Relaxed crystal structures

CsSrRu4As4 (P4/mmm), relaxed in r2SCAN+rVV10:
{"group": "P4/mmm", "cell": {"a": 4.145, "c": 12.632}, "sites": [["Sr", "1a", 0, 0, 0], ["Cs", "1d", 0.5, 0.5, 0.5], ["Ru", "4i", 0, 0.5, 0.2199], ["As", "2h", 0.5, 0.5, 0.125], ["As", "2g", 0, 0, 0.3185]]}

NaSrRu3As3 (P4/nmm), relaxed in r2SCAN+rVV10:
{"group": "P4/nmm", "origin": 2, "cell": {"a": 4.14, "c": 18.028}, "sites": [["Ru", "2a", 0.75, 0.25, 0], ["Ru", "4f", 0.75, 0.25, 0.3157], ["As", "2c", 0.25, 0.25, 0.068], ["As", "2c", 0.25, 0.25, 0.2478], ["As", "2c", 0.25, 0.25, 0.6121], ["Sr", "2c", 0.25, 0.25, 0.8421], ["Na", "2c", 0.25, 0.25, 0.4434]]}

KSrRu3As3 (P4/nmm), relaxed in r2SCAN+rVV10:
{"group": "P4/nmm", "origin": 2, "cell": {"a": 4.159, "c": 19.178}, "sites": [["Ru", "2a", 0.75, 0.25, 0], ["Ru", "4f", 0.75, 0.25, 0.2945], ["As", "2c", 0.25, 0.25, 0.0635], ["As", "2c", 0.25, 0.25, 0.2319], ["As", "2c", 0.25, 0.25, 0.6382], ["Sr", "2c", 0.25, 0.25, 0.8528], ["K", "2c", 0.25, 0.25, 0.4365]]}

KNaSr2Ru6As6 (P4mm), relaxed in r2SCAN+rVV10:
{"group": "P4mm", "cell": {"a": 4.149, "c": 18.806}, "sites": [["Ru", "2c", 0.5, 0, 0], ["As", "1a", 0, 0, 0.065], ["Sr", "1b", 0.5, 0.5, 0.1507], ["As", "1a", 0, 0, 0.2373], ["Ru", "2c", 0.5, 0, 0.3015], ["As", "1b", 0.5, 0.5, 0.3703], ["K", "1a", 0, 0, 0.4487], ["Na", "1b", 0.5, 0.5, 0.5784], ["As", "1a", 0, 0, 0.6297], ["Ru", "2c", 0.5, 0, 0.6987], ["As", "1b", 0.5, 0.5, 0.7635], ["Sr", "1a", 0, 0, 0.8492], ["As", "1b", 0.5, 0.5, 0.9351]]}

CsNaSr2Ru6As6 (P4mm), relaxed in r2SCAN+rVV10:
{"group": "P4mm", "cell": {"a": 4.15, "c": 19.915}, "sites": [["Ru", "2c", 0.5, 0, 0], ["As", "1a", 0, 0, 0.0613], ["Sr", "1b", 0.5, 0.5, 0.142], ["As", "1a", 0, 0, 0.2225], ["Ru", "2c", 0.5, 0, 0.2829], ["As", "1b", 0.5, 0.5, 0.3466], ["Cs", "1a", 0, 0, 0.4473], ["Na", "1b", 0.5, 0.5, 0.6052], ["As", "1a", 0, 0, 0.6499], ["Ru", "2c", 0.5, 0, 0.7157], ["As", "1b", 0.5, 0.5, 0.7768], ["Sr", "1a", 0, 0, 0.8577], ["As", "1b", 0.5, 0.5, 0.9387]]}

RbNaSr2Ru6As6 (P4mm), relaxed in r2SCAN+rVV10:
{"group": "P4mm", "cell": {"a": 4.148, "c": 19.394}, "sites": [["Ru", "2c", 0.5, 0, 0], ["As", "1a", 0, 0, 0.0631], ["Sr", "1b", 0.5, 0.5, 0.1461], ["As", "1a", 0, 0, 0.2297], ["Ru", "2c", 0.5, 0, 0.2919], ["As", "1b", 0.5, 0.5, 0.358], ["Rb", "1a", 0, 0, 0.4484], ["Na", "1b", 0.5, 0.5, 0.5929], ["As", "1a", 0, 0, 0.6401], ["Ru", "2c", 0.5, 0, 0.7076], ["As", "1b", 0.5, 0.5, 0.7704], ["Sr", "1a", 0, 0, 0.8538], ["As", "1b", 0.5, 0.5, 0.937]]}

RbNaSr2Ir6Si6 (P4mm), relaxed in r2SCAN+rVV10:
{"group": "P4mm", "cell": {"a": 4.113, "c": 18.57}, "sites": [["Ir", "2c", 0.5, 0, 0], ["Si", "1a", 0, 0, 0.0658], ["Sr", "1b", 0.5, 0.5, 0.1398], ["Si", "1a", 0, 0, 0.2146], ["Ir", "2c", 0.5, 0, 0.2787], ["Si", "1b", 0.5, 0.5, 0.3434], ["Rb", "1a", 0, 0, 0.4463], ["Na", "1b", 0.5, 0.5, 0.5977], ["Si", "1a", 0, 0, 0.6538], ["Ir", "2c", 0.5, 0, 0.7201], ["Si", "1b", 0.5, 0.5, 0.785], ["Sr", "1a", 0, 0, 0.8602], ["Si", "1b", 0.5, 0.5, 0.9345]]}

KNaSr2Ir6Si6 (P4mm), relaxed in r2SCAN+rVV10:
{"group": "P4mm", "cell": {"a": 4.114, "c": 17.958}, "sites": [["Ir", "2c", 0.5, 0, 0], ["Si", "1a", 0, 0, 0.0678], ["Sr", "1b", 0.5, 0.5, 0.1446], ["Si", "1a", 0, 0, 0.2225], ["Ir", "2c", 0.5, 0, 0.2888], ["Si", "1b", 0.5, 0.5, 0.3563], ["K", "1a", 0, 0, 0.4471], ["Na", "1b", 0.5, 0.5, 0.5825], ["Si", "1a", 0, 0, 0.6432], ["Ir", "2c", 0.5, 0, 0.7111], ["Si", "1b", 0.5, 0.5, 0.7783], ["Sr", "1a", 0, 0, 0.8557], ["Si", "1b", 0.5, 0.5, 0.9322]]}

KSrIr3Si3 (P4/nmm), relaxed in r2SCAN+rVV10:
{"group": "P4/nmm", "origin": 2, "cell": {"a": 4.12, "c": 18.461}, "sites": [["Ir", "2a", 0.75, 0.25, 0], ["Ir", "4f", 0.75, 0.25, 0.2809], ["Si", "2c", 0.25, 0.25, 0.0659], ["Si", "2c", 0.25, 0.25, 0.2165], ["Si", "2c", 0.25, 0.25, 0.6532], ["Sr", "2c", 0.25, 0.25, 0.8595], ["K", "2c", 0.25, 0.25, 0.4324]]}

RbNaSr3Ir8Si8 (I4mm), relaxed in r2SCAN+rVV10:
{"group": "I4mm", "cell": {"a": 4.115, "c": 47.518}, "sites": [["Sr", "2a", 0, 0, 0], ["Sr", "2a", 0, 0, 0.6092], ["Sr", "2a", 0, 0, 0.3908], ["Ir", "4b", 0, 0.5, 0.0547], ["Ir", "4b", 0, 0.5, 0.9453], ["Ir", "4b", 0, 0.5, 0.1634], ["Ir", "4b", 0, 0.5, 0.8363], ["Si", "2a", 0, 0, 0.5288], ["Si", "2a", 0, 0, 0.4711], ["Si", "2a", 0, 0, 0.0802], ["Si", "2a", 0, 0, 0.9197], ["Si", "2a", 0, 0, 0.1384], ["Si", "2a", 0, 0, 0.8616], ["Si", "2a", 0, 0, 0.6887], ["Si", "2a", 0, 0, 0.3105], ["Rb", "2a", 0, 0, 0.2291], ["Na", "2a", 0, 0, 0.7884]]}

KNaSr3Ir8Si8 (I4mm), relaxed in r2SCAN+rVV10:
{"group": "I4mm", "cell": {"a": 4.116, "c": 46.37}, "sites": [["Sr", "2a", 0, 0, 0], ["Sr", "2a", 0, 0, 0.6119], ["Sr", "2a", 0, 0, 0.3881], ["Ir", "4b", 0, 0.5, 0.056], ["Ir", "4b", 0, 0.5, 0.9439], ["Ir", "4b", 0, 0.5, 0.1677], ["Ir", "4b", 0, 0.5, 0.8322], ["Si", "2a", 0, 0, 0.5295], ["Si", "2a", 0, 0, 0.4704], ["Si", "2a", 0, 0, 0.0822], ["Si", "2a", 0, 0, 0.9177], ["Si", "2a", 0, 0, 0.1421], ["Si", "2a", 0, 0, 0.8582], ["Si", "2a", 0, 0, 0.6938], ["Si", "2a", 0, 0, 0.3059], ["K", "2a", 0, 0, 0.2293], ["Na", "2a", 0, 0, 0.7824]]}

KNaSr3Ir8Si8 (I4mm), relaxed in r2SCAN:
{"group": "I4mm", "cell": {"a": 4.124, "c": 46.999}, "sites": [["Sr", "2a", 0, 0, 0], ["Sr", "2a", 0, 0, 0.6114], ["Sr", "2a", 0, 0, 0.3886], ["Ir", "4b", 0, 0.5, 0.0557], ["Ir", "4b", 0, 0.5, 0.9442], ["Ir", "4b", 0, 0.5, 0.1668], ["Ir", "4b", 0, 0.5, 0.833], ["Si", "2a", 0, 0, 0.5296], ["Si", "2a", 0, 0, 0.4703], ["Si", "2a", 0, 0, 0.0814], ["Si", "2a", 0, 0, 0.9185], ["Si", "2a", 0, 0, 0.1416], ["Si", "2a", 0, 0, 0.8585], ["Si", "2a", 0, 0, 0.6925], ["Si", "2a", 0, 0, 0.307], ["K", "2a", 0, 0, 0.2285], ["Na", "2a", 0, 0, 0.7839]]}

KNaSr3Ir8Si8 (P4/nmm), relaxed in r2SCAN+rVV10:
{"group": "P4/nmm", "origin": 2, "cell": {"a": 4.115, "c": 46.357}, "sites": [["K", "2c", 0.25, 0.25, 0.0304], ["Na", "2c", 0.25, 0.25, 0.4783], ["Sr", "2c", 0.25, 0.25, 0.8524], ["Sr", "2c", 0.25, 0.25, 0.2596], ["Sr", "2c", 0.25, 0.25, 0.6285], ["Ir", "4f", 0.75, 0.25, 0.0917], ["Ir", "4f", 0.75, 0.25, 0.2035], ["Ir", "4f", 0.75, 0.25, 0.3157], ["Ir", "4f", 0.75, 0.25, 0.4274], ["Si", "2c", 0.25, 0.25, 0.9344], ["Si", "2c", 0.25, 0.25, 0.1174], ["Si", "2c", 0.25, 0.25, 0.1774], ["Si", "2c", 0.25, 0.25, 0.7699], ["Si", "2c", 0.25, 0.25, 0.7109], ["Si", "2c", 0.25, 0.25, 0.3418], ["Si", "2c", 0.25, 0.25, 0.4015], ["Si", "2c", 0.25, 0.25, 0.5463]]}

KNaSr3Ir8Si8 (I4mm), relaxed in r2SCAN+rVV10:
{"group": "I4mm", "cell": {"a": 4.13, "c": 45.884}, "sites": [["Sr", "2a", 0, 0, 0], ["Sr", "2a", 0, 0, 0.6106], ["Sr", "2a", 0, 0, 0.3875], ["Si", "4b", 0, 0.5, 0.0553], ["Ir", "4b", 0, 0.5, 0.9435], ["Ir", "4b", 0, 0.5, 0.1661], ["Ir", "4b", 0, 0.5, 0.8312], ["Ir", "2a", 0, 0, 0.5276], ["Si", "2a", 0, 0, 0.4713], ["Ir", "2a", 0, 0, 0.0828], ["Si", "2a", 0, 0, 0.9177], ["Si", "2a", 0, 0, 0.139], ["Si", "2a", 0, 0, 0.8573], ["Si", "2a", 0, 0, 0.6918], ["Si", "2a", 0, 0, 0.3047], ["K", "2a", 0, 0, 0.2275], ["Na", "2a", 0, 0, 0.781]]}

KNaSr3Ir8Si8 (Cmmm), relaxed in r2SCAN+rVV10:
{"group": "Cmmm", "cell": {"a": 5.821, "b": 46.171, "c": 5.821}, "sites": [["Sr", "2a", 0, 0, 0], ["Sr", "2c", 0.5, 0, 0.5], ["Sr", "4j", 0, 0.1123, 0.5], ["Sr", "4i", 0, 0.3877, 0], ["Ir", "16r", 0.25, 0.0563, 0.2499], ["Ir", "16r", 0.2499, 0.1683, 0.251], ["Si", "4j", 0, 0.0297, 0.5], ["Si", "4i", 0, 0.4703, 0], ["Si", "4i", 0, 0.0826, 0], ["Si", "4j", 0, 0.4175, 0.5], ["Si", "4i", 0, 0.1426, 0], ["Si", "4j", 0, 0.3577, 0.5], ["Si", "4j", 0, 0.195, 0.5], ["Si", "4i", 0, 0.3057, 0], ["K", "4i", 0, 0.2289, 0], ["Na", "4j", 0, 0.2804, 0.5]]}
